Relaxed structures: Fm-3m BaTe(100) on F-43m InP(110)

6 cells of BaTe(100) on 6 of InP(110), with [011] along [1-1-1]; the film is strained by +2.7% and −3.2% in the plane and +0.3% along its normal. The learned potential PET-MAD placed the film on the substrate, for up to three pairs of terminations. DFT then relaxed up to 6 Å on each side of the interface, with the rest of the substrate held and the rest of the film rigid, and the same atoms of each slab alone.

The interface (36 Ba, 66 In, 66 P and 36 Te atoms), relaxed in r2SCAN+rVV10:
204
Lattice="8.3241 5.886 0 -8.3241 11.772 0 0 0 56" pbc="T T F"
P -2.083 4.235 7.154
P 2.079 4.235 7.154
P -6.245 10.121 7.154
P -2.083 10.121 7.154
P 2.079 10.121 7.154
P -2.083 16.007 7.154
In -0.003 5.468 7.815
In 4.159 5.468 7.815
In -4.165 11.354 7.815
In -0.003 11.354 7.815
In 4.16 11.354 7.815
In -0.003 17.24 7.815
In 2.084 2.93 9.374
In -2.079 8.816 9.374
In 2.084 8.816 9.374
In 6.246 8.816 9.374
In -2.079 14.702 9.374
In 2.084 14.702 9.374
P 0.002 1.466 9.474
P -4.16 7.352 9.474
P 0.002 7.352 9.474
P 4.164 7.352 9.474
P -4.16 13.238 9.474
P 0.002 13.238 9.474
P -2.08 4.383 11.508
P 2.082 4.383 11.508
P -6.242 10.269 11.508
P -2.08 10.269 11.508
P 2.082 10.269 11.508
P -2.08 16.155 11.508
In 0.002 5.865 11.568
In 4.164 5.865 11.568
In -4.16 11.752 11.568
In 0.002 11.752 11.568
In 4.164 11.752 11.568
In 0.002 17.638 11.568
P 0 1.472 13.614
In -2.081 2.943 13.614
In 2.081 2.943 13.614
P -4.162 7.358 13.614
P 0 7.358 13.614
P 4.162 7.358 13.614
In -6.243 8.829 13.614
In -2.081 8.829 13.614
In 2.081 8.829 13.614
P -4.162 13.244 13.614
P 0 13.244 13.614
In -2.081 14.715 13.614
In 0 0 15.695
P -2.081 4.415 15.695
P 2.081 4.415 15.695
P 6.243 4.414 15.695
In -4.162 5.886 15.695
In 0 5.886 15.695
In 4.162 5.886 15.695
P -6.243 10.301 15.695
P -2.081 10.301 15.695
P 2.081 10.301 15.695
In -4.162 11.772 15.695
In 0 11.772 15.695
P 0 1.472 17.776
In -2.081 2.943 17.776
In 2.081 2.943 17.776
P -4.162 7.358 17.776
P 0 7.358 17.776
P 4.162 7.358 17.776
In -6.243 8.829 17.776
In -2.081 8.829 17.776
In 2.081 8.829 17.776
P -4.162 13.244 17.776
P 0 13.244 17.776
In -2.081 14.715 17.776
In 0 0 19.857
P -2.081 4.415 19.857
P 2.081 4.415 19.857
P 6.243 4.414 19.857
In -4.162 5.886 19.857
In 0 5.886 19.857
In 4.162 5.886 19.857
P -6.243 10.301 19.857
P -2.081 10.301 19.857
P 2.081 10.301 19.857
In -4.162 11.772 19.857
In 0 11.772 19.857
P 0 1.472 21.938
In -2.081 2.943 21.938
In 2.081 2.943 21.938
P -4.162 7.358 21.938
P 0 7.358 21.938
P 4.162 7.358 21.938
In -6.243 8.829 21.938
In -2.081 8.829 21.938
In 2.081 8.829 21.938
P -4.162 13.244 21.938
P 0 13.244 21.938
In -2.081 14.715 21.938
P -2.106 4.412 24.013
P 2.099 4.413 24.018
P 6.221 4.42 24.012
In 0.006 5.861 23.978
P -6.237 10.283 24.024
P -2.069 10.318 23.995
In -4.162 11.781 24.005
In 0.033 11.763 24.034
In 4.123 11.753 23.981
In 0.001 17.622 23.988
In 4.15 5.929 24.075
P 2.082 10.234 24.078
P -0.018 1.519 25.995
P -4.196 7.432 26.007
In -2.07 8.812 26.047
In 2.078 2.93 26.097
P 0.032 7.383 26.058
In 6.182 8.782 26.08
P -4.114 13.285 26.106
In -1.982 14.769 26.128
P -0.007 13.185 26.159
In 1.989 14.758 26.171
P 4.135 7.264 26.291
In 2.128 8.868 26.288
In -0.052 5.451 27.629
In -4.198 11.294 27.651
In 4.225 11.489 27.7
In 0.029 0.058 28.03
In 4.193 5.38 28.155
P -2.127 10.04 28.245
In -0.116 11.592 28.177
P -2.111 4.184 28.272
P 1.995 4.17 28.333
P -6.342 10.228 28.329
P -1.898 16.044 28.299
P 2.125 10.322 28.423
Te 0.208 1.484 30.759
Te -0.993 12.427 30.971
Ba 5.083 8.176 31.157
Ba -4.604 12.897 31.225
Ba -0.299 15.769 31.196
Te 4.429 4.728 31.365
Ba 0.961 4.999 31.372
Ba -1.791 8.951 31.355
Ba 2.415 11.858 31.406
Te -2.508 5.647 31.488
Te 1.611 8.331 31.472
Te -5.16 9.445 31.59
Te 5.191 8.024 34.749
Te -4.559 12.938 34.694
Ba 0.272 1.563 34.775
Ba 4.46 4.609 34.802
Te 0.972 4.958 34.844
Ba 1.687 8.439 34.846
Ba -1.083 12.403 34.794
Te -0.415 15.819 34.773
Ba -2.486 5.568 34.876
Te -1.761 9.017 34.875
Ba -5.242 9.457 34.891
Te 2.343 11.888 34.859
Te 0.294 1.611 38.329
Te 4.456 4.554 38.329
Ba 0.988 5.045 38.329
Te -2.481 5.535 38.329
Ba 5.15 7.988 38.329
Te 1.681 8.478 38.329
Ba -1.787 8.969 38.329
Te -5.255 9.459 38.329
Ba 2.375 11.912 38.329
Te -1.093 12.402 38.329
Ba -4.562 12.893 38.329
Ba -0.4 15.836 38.329
Ba 0.294 1.611 41.851
Ba 4.456 4.554 41.851
Te 0.988 5.045 41.851
Ba -2.481 5.535 41.851
Te 5.15 7.988 41.851
Ba 1.681 8.478 41.851
Te -1.787 8.969 41.851
Ba -5.255 9.459 41.851
Te 2.375 11.912 41.851
Ba -1.093 12.402 41.851
Te -4.562 12.893 41.851
Te -0.4 15.836 41.851
Te 0.298 1.614 45.352
Te 4.46 4.557 45.352
Ba 0.992 5.047 45.374
Te -2.477 5.538 45.352
Ba 5.154 7.99 45.374
Te 1.685 8.481 45.352
Ba -1.783 8.971 45.374
Te -5.252 9.462 45.352
Ba 2.379 11.914 45.374
Te -1.09 12.405 45.352
Ba -4.558 12.895 45.374
Ba -0.396 15.838 45.374
Ba 0.298 1.612 48.772
Ba 4.46 4.555 48.772
Ba -2.476 5.536 48.772
Ba 1.686 8.479 48.772
Ba -5.251 9.46 48.772
Ba -1.089 12.403 48.772
Te 0.994 5.047 48.855
Te 5.156 7.99 48.855
Te -1.781 8.971 48.855
Te 2.381 11.914 48.855
Te -4.555 12.895 48.855
Te -0.393 15.838 48.855

The strained slab of Fm-3m BaTe(100) alone (36 Ba and 36 Te atoms), relaxed in r2SCAN+rVV10:
72
Lattice="8.3241 5.886 0 -8.3241 11.772 0 0 0 30.72" pbc="T T F"
Te 0.302 1.615 6.591
Te 4.465 4.558 6.594
Te -2.471 5.541 6.595
Te 1.69 8.483 6.595
Te -5.248 9.463 6.593
Te -1.085 12.405 6.594
Ba 0.996 5.048 6.677
Ba 5.156 7.989 6.678
Ba -1.784 8.969 6.676
Ba 2.381 11.913 6.677
Ba -4.556 12.895 6.676
Ba -0.392 15.837 6.678
Ba 0.297 1.614 10.077
Ba 4.458 4.556 10.077
Te 0.991 5.048 10.099
Ba -2.48 5.537 10.078
Te 5.154 7.991 10.1
Ba 1.682 8.48 10.077
Te -1.785 8.972 10.1
Ba -5.254 9.46 10.077
Te 2.377 11.915 10.099
Ba -1.092 12.403 10.076
Te -4.558 12.895 10.099
Te -0.397 15.837 10.101
Te 0.295 1.614 13.603
Te 4.457 4.557 13.603
Ba 0.988 5.048 13.603
Te -2.48 5.538 13.603
Ba 5.15 7.991 13.603
Te 1.682 8.481 13.603
Ba -1.786 8.972 13.603
Te -5.255 9.462 13.603
Ba 2.375 11.915 13.603
Te -1.093 12.405 13.603
Ba -4.561 12.896 13.603
Ba -0.399 15.839 13.603
Ba 0.295 1.614 17.124
Ba 4.457 4.557 17.124
Te 0.988 5.048 17.124
Ba -2.48 5.538 17.124
Te 5.15 7.991 17.124
Ba 1.682 8.481 17.124
Te -1.786 8.972 17.124
Ba -5.255 9.462 17.124
Te 2.375 11.915 17.124
Ba -1.093 12.405 17.124
Te -4.561 12.896 17.124
Te -0.399 15.839 17.124
Te 0.298 1.616 20.625
Te 4.46 4.559 20.625
Ba 0.992 5.05 20.648
Te -2.477 5.54 20.625
Ba 5.154 7.993 20.648
Te 1.686 8.483 20.625
Ba -1.782 8.974 20.648
Te -5.251 9.464 20.625
Ba 2.38 11.917 20.648
Te -1.089 12.407 20.625
Ba -4.557 12.898 20.648
Ba -0.395 15.841 20.648
Ba 0.299 1.614 24.046
Ba 4.461 4.557 24.046
Ba -2.476 5.538 24.046
Ba 1.686 8.481 24.046
Ba -5.25 9.462 24.046
Ba -1.088 12.405 24.046
Te 0.995 5.05 24.129
Te 5.157 7.993 24.129
Te -1.78 8.974 24.129
Te 2.382 11.917 24.129
Te -4.555 12.898 24.129
Te -0.393 15.841 24.129
